Relaxed structures: SrMg2H6

One point defect at a time was put into SrMg2H6: H vacancy (site 3 of 3); Sr vacancy. The perfect cell has 72 atoms. Its lattice was held, and the atoms relaxed.

A neutral H vacancy (site 3 of 3) in SrMg2H6 (P4/mmm), 72-atom cell, spin-polarized, relaxed in r2SCAN:
{"group": "Fmm2", "cell": {"a": 15.127, "b": 15.127, "c": 15.965}, "sites": [["H", "4a", 0, 0, 0.2672], ["H", "4a", 0, 0, 0.4824], ["H", "4a", 0, 0, 0.7662], ["H", "8b", 0.25, 0.25, 0.2679], ["H", "8b", 0.25, 0.25, 0.4822], ["H", "8c", 0, 0.1198, 0.877], ["H", "8c", 0, 0.1246, 0.3751], ["H", "8c", 0, 0.1269, 0.6247], ["H", "8c", 0, 0.1293, 0.1257], ["H", "8c", 0, 0.2491, 0.7701], ["H", "8c", 0, 0.2491, 0.9807], ["H", "8d", 0.249, 0, 0.4813], ["H", "8d", 0.2492, 0, 0.2678], ["H", "16e", 0.1248, 0.1255, 0.2683], ["H", "16e", 0.1249, 0.1254, 0.4817], ["H", "16e", 0.125, 0.1235, 0.9822], ["H", "16e", 0.1251, 0.1251, 0.768], ["H", "16e", 0.2497, 0.1254, 0.3748], ["H", "16e", 0.2498, 0.1247, 0.6249], ["Mg", "8c", 0, 0.1244, 0.0131], ["Mg", "8c", 0, 0.1248, 0.7374], ["Mg", "8c", 0, 0.1255, 0.512], ["Mg", "8c", 0, 0.1257, 0.2384], ["Mg", "16e", 0.2496, 0.1252, 0.2376], ["Mg", "16e", 0.2499, 0.1247, 0.5122], ["Sr", "8d", 0.1246, 0, 0.3749], ["Sr", "8d", 0.1262, 0, 0.8737], ["Sr", "16e", 0.1254, 0.2497, 0.8752]]}

A neutral H vacancy (site 3 of 3) in SrMg2H6 (P4/mmm), 72-atom cell, spin-polarized, relaxed in PBEsol:
{"group": "Fmm2", "cell": {"a": 15.035, "b": 15.035, "c": 15.959}, "sites": [["H", "4a", 0, 0, 0.2692], ["H", "4a", 0, 0, 0.4805], ["H", "4a", 0, 0, 0.7684], ["H", "8b", 0.25, 0.25, 0.2699], ["H", "8b", 0.25, 0.25, 0.4803], ["H", "8c", 0, 0.1191, 0.8768], ["H", "8c", 0, 0.1247, 0.3752], ["H", "8c", 0, 0.1271, 0.6248], ["H", "8c", 0, 0.1297, 0.1257], ["H", "8c", 0, 0.2486, 0.9788], ["H", "8c", 0, 0.2491, 0.7722], ["H", "8d", 0.2491, 0, 0.2697], ["H", "8d", 0.2491, 0, 0.4791], ["H", "16e", 0.1248, 0.1255, 0.2704], ["H", "16e", 0.1249, 0.1254, 0.4798], ["H", "16e", 0.125, 0.1231, 0.98], ["H", "16e", 0.1252, 0.1251, 0.7699], ["H", "16e", 0.2496, 0.1255, 0.3747], ["H", "16e", 0.2499, 0.1246, 0.1249], ["Mg", "8c", 0, 0.1235, 0.0124], ["Mg", "8c", 0, 0.1248, 0.7381], ["Mg", "8c", 0, 0.1257, 0.5115], ["Mg", "8c", 0, 0.1258, 0.2388], ["Mg", "16e", 0.2495, 0.1252, 0.238], ["Mg", "16e", 0.25, 0.1247, 0.5117], ["Sr", "8d", 0.1245, 0, 0.375], ["Sr", "8d", 0.1266, 0, 0.8733], ["Sr", "16e", 0.1254, 0.2496, 0.8753]]}

A neutral Sr vacancy in SrMg2H6 (P4/mmm), 72-atom cell, relaxed in r2SCAN:
{"group": "I4/mmm", "cell": {"a": 10.697, "c": 15.965}, "sites": [["H", "8i", 0, 0.2622, 0], ["H", "8j", 0, 0.2482, 0.5], ["H", "16m", 0.125, 0.125, 0.3934], ["H", "16m", 0.1352, 0.1352, 0.1128], ["H", "16n", 0, 0.2531, 0.2491], ["H", "32o", 0.1236, 0.3758, 0.3943], ["Mg", "16n", 0, 0.2435, 0.135], ["Mg", "16n", 0, 0.2518, 0.3618], ["Sr", "2b", 0, 0, 0.5], ["Sr", "4c", 0, 0.5, 0], ["Sr", "8h", 0.245, 0.245, 0]]}

A neutral Sr vacancy in SrMg2H6 (P4/mmm), 72-atom cell, relaxed in PBEsol:
{"group": "I4/mmm", "cell": {"a": 10.631, "c": 15.959}, "sites": [["H", "8i", 0, 0.2629, 0], ["H", "8j", 0, 0.248, 0.5], ["H", "16m", 0.1249, 0.1249, 0.3956], ["H", "16m", 0.136, 0.136, 0.111], ["H", "16n", 0, 0.2534, 0.249], ["H", "32o", 0.1235, 0.376, 0.3966], ["Mg", "16n", 0, 0.2439, 0.1345], ["Mg", "16n", 0, 0.2518, 0.3623], ["Sr", "2b", 0, 0, 0.5], ["Sr", "4c", 0, 0.5, 0], ["Sr", "8h", 0.2456, 0.2456, 0]]}
